Relaxed surfaces of HfIrAs (P-62m)

Miller indices refer to the conventional cell with roughly a = 6.6 Å, c = 3.9 Å. A slab's termination, or an adsorbate's site, needn't be the most stable one. Unless it was free, the lattice is the bulk crystal's, which may come from another functional.

A (11-21) slab (15 As, 15 Hf and 15 Ir atoms), relaxed in r2SCAN with the first 15 atoms held:
45
Lattice="7.6752 0 0 -0.8142 7.6319 0 0 0 26.367" pbc="T T F"
Ir 3.758 4.18 11.241
As 2.016 2.242 11.289
As 5.853 0.819 12.552
As 0.194 5.907 12.552
Hf 6.365 3.56 12.774
Hf 2.865 6.706 12.774
Ir 3.758 1.964 13.208
Ir 1.554 3.945 13.208
Hf 0.849 0.944 13.372
As 4.031 4.484 13.815
Ir 5.774 6.422 13.767
As 3.023 0.517 15.078
As 0.194 3.061 15.078
Hf 5.694 1.316 15.3
Hf 0.705 5.802 15.3
As 6.323 7.034 6.746
As 3.852 1.395 7.461
As 0.979 3.979 7.461
Hf 6.741 1.9 8.058
Hf 1.175 6.905 8.058
Ir 6.407 5.065 8.21
Ir 4.357 6.908 8.21
Hf 3.623 4.03 8.444
Ir 1.698 1.889 8.85
As 5.819 3.573 10.091
As 2.935 6.166 10.091
Hf 4.353 1.227 10.247
Hf 0.758 4.459 10.247
Ir 7.297 1.58 10.624
Hf 5.796 6.447 10.557
Ir 0.797 7.423 10.624
Ir 5.488 3.834 15.852
Ir 3.23 5.864 15.852
Hf 2.84 3.16 15.981
As 5.798 6.449 16.189
Ir 0.947 1.054 16.355
Hf 3.491 0.218 17.761
Hf -0.153 3.494 17.761
Ir 6.24 0.495 17.91
Ir -0.169 6.257 17.91
As 4.984 2.598 18.221
As 2.055 5.232 18.221
Hf 4.745 5.278 18.275
Ir 2.478 2.756 18.456
As 0.848 0.943 19.013

A (30-32) slab (24 As, 24 Hf and 24 Ir atoms), relaxed in r2SCAN:
72
Lattice="6.5908 0 0 0 16.418 0 0 0 25.2196" pbc="T T F"
As 0.501 15.779 7.135
As 3.37 6.977 7.641
As 0.106 4.103 7.691
As 6.565 9.583 7.651
Ir 4.23 4.601 7.923
Hf 5.998 6.838 7.982
Ir 4.875 15.255 8.051
Hf 5.531 1.448 8.199
Hf 5.173 11.893 8.319
Ir 4.064 9.443 8.449
As 3.103 13.689 8.659
Ir 0.637 13.874 8.717
Hf 1.984 11.145 8.904
As 3.153 2.636 8.962
Ir 1.621 8.075 9.035
Hf 2.327 0.062 9.107
Hf 1.965 5.221 9.376
Ir 0.778 2.575 9.768
Hf 5.206 4.454 10.224
Ir 4.016 7.267 10.384
As 6.492 6.917 10.539
Hf 6.128 9.633 10.509
Hf 5.262 15.067 10.487
As 6.511 12.361 10.583
Ir 4.028 12.531 10.74
Ir 4.956 1.574 10.761
As 3.555 9.676 10.79
Hf 1.858 14.14 11.277
Ir 0.812 0.365 11.428
Ir 1.705 10.894 11.701
As 3.281 0.051 11.95
Ir 0.819 5.142 11.933
As 3.279 5.477 11.927
Hf 2.781 2.766 11.963
As 0.008 2.76 12.139
Hf 1.897 7.952 12.179
Hf 5.193 7.324 13.041
As 3.304 12.516 13.081
As 6.574 9.799 13.293
Ir 4.114 10.134 13.287
Hf 6.076 12.51 13.257
As 6.577 15.225 13.27
Ir 5 4.382 13.518
Ir 4.107 14.912 13.792
Hf 5.154 1.136 13.943
As 0.259 5.601 14.43
Ir 0.733 2.745 14.479
Ir 1.661 13.702 14.459
As 3.215 2.915 14.637
Hf 1.966 0.209 14.733
Hf 2.832 5.643 14.71
As 3.197 8.36 14.681
Ir 0.721 8.009 14.836
Hf 1.91 10.822 14.995
Ir 4.074 12.701 15.451
Hf 5.26 10.056 15.843
Hf 5.622 15.214 16.113
Ir 4.916 7.201 16.185
Hf 5.279 4.131 16.316
As 6.449 12.64 16.257
Ir 3.933 1.402 16.502
As 6.398 1.587 16.561
Ir 0.769 5.833 16.771
Hf 1.877 3.383 16.9
Hf 2.235 13.828 17.021
Ir 1.58 0.021 17.169
Hf 2.703 8.438 17.238
Ir 0.935 10.675 17.297
As 3.401 11.173 17.529
As 3.27 5.694 17.568
As 0.075 8.299 17.578
As 3.796 15.915 18.085

A (10-11) slab (12 As, 12 Hf and 12 Ir atoms), relaxed in r2SCAN with the first 14 atoms held:
36
Lattice="6.5908 0 0 3.2954 6.9318 0 0 0 27.6709" pbc="T T F"
As 6.591 6.481 11.534
Hf 2.717 2.232 12.074
As 6.591 2.232 12.074
As 3.295 4.914 12.614
Ir 7.446 4.568 12.853
Hf 5.232 0.294 13.409
Ir 4.88 3.348 13.693
Hf 5.232 6.401 13.977
Ir 7.446 2.128 14.534
As 3.295 1.781 14.773
Hf 2.717 4.464 15.313
As 6.591 4.464 15.313
As 6.591 0.214 15.853
Ir 7.446 6.799 16.091
As 3.294 6.486 7.204
Hf 5.686 1.778 8.106
As 6.787 4.373 8.102
Ir 4.282 4.476 8.231
Hf 2.073 0.002 8.923
As 3.175 2.518 9.115
Hf 8.727 5.391 9.642
Ir 7.401 2.536 9.853
Ir 4.906 1.15 10.52
Hf 5.169 4.225 10.631
Ir 0.787 0.016 11.244
Hf 5.166 2.51 16.783
Ir 4.988 5.624 17.006
Hf 1.991 1.596 17.233
Ir 7.304 4.172 17.612
As 3.131 4.029 18.176
Hf 9.096 6.661 18.502
Ir 4.137 1.948 19.113
As 6.696 2.347 19.441
Hf 5.493 4.736 19.442
Ir 1.704 0.474 19.469
As 7.126 6.77 20.445

A (21-31) slab (18 As, 18 Hf and 18 Ir atoms), relaxed in r2SCAN with the first 22 atoms held:
54
Lattice="7.6752 0 0 1.2014 10.192 0 0 0 26.07" pbc="T T F"
Ir 1.742 0.206 11.004
As 2.016 2.798 10.968
As 7.869 6.662 11.283
Hf 2.865 7.491 11.3
Hf 7.71 9.451 11.416
Hf 6.365 4.443 12.079
Ir 5.774 7.462 12.332
Ir 1.554 4.924 12.405
As 5.853 1.733 12.544
Ir 3.758 3.004 12.895
As 4.031 5.596 12.859
Hf 3.679 0.097 13.191
As 2.209 9.46 13.175
Hf 0.849 2.057 13.307
Hf 8.38 7.241 13.971
Ir 6.588 0.068 14.224
Ir 3.57 7.722 14.296
As 7.869 4.531 14.436
Ir 5.774 5.803 14.787
As 6.047 8.395 14.751
As 3.023 2.066 15.066
Hf 5.694 2.895 15.083
As 8.34 9.018 7.134
As 3.86 1.013 7.461
Hf 6.968 1.358 8.003
Hf 3.583 3.69 8.025
As 3.002 6.431 8.536
Hf 3.134 9.379 8.514
Ir 1.772 1.91 8.771
Ir 6.462 9.458 8.774
Ir 8.495 7.667 9.149
As 6.078 3.857 9.204
Hf 0.932 4.81 9.473
Hf 5.717 6.732 9.534
Hf 4.45 1.617 10.229
Ir 4.017 4.818 10.33
Ir 7.302 1.958 10.49
As 4.995 9.112 10.683
Hf 2.885 4.919 15.18
Hf 1.252 0.016 16.004
Ir 0.966 2.931 16.076
Ir 4.606 0.492 16.255
As 2.155 7.439 16.493
Ir 7.628 8.589 16.511
Hf 7.629 5.799 16.889
Hf 4.801 7.72 17.005
As 5.111 4.974 17.331
Ir 6.272 2.773 17.615
Hf 3.532 2.562 17.686
Ir 2.692 5.231 17.668
As 6.569 0.216 18.129
Ir 1.001 1.359 18.231
As 4.14 9.981 18.252
As 0.911 3.782 18.622
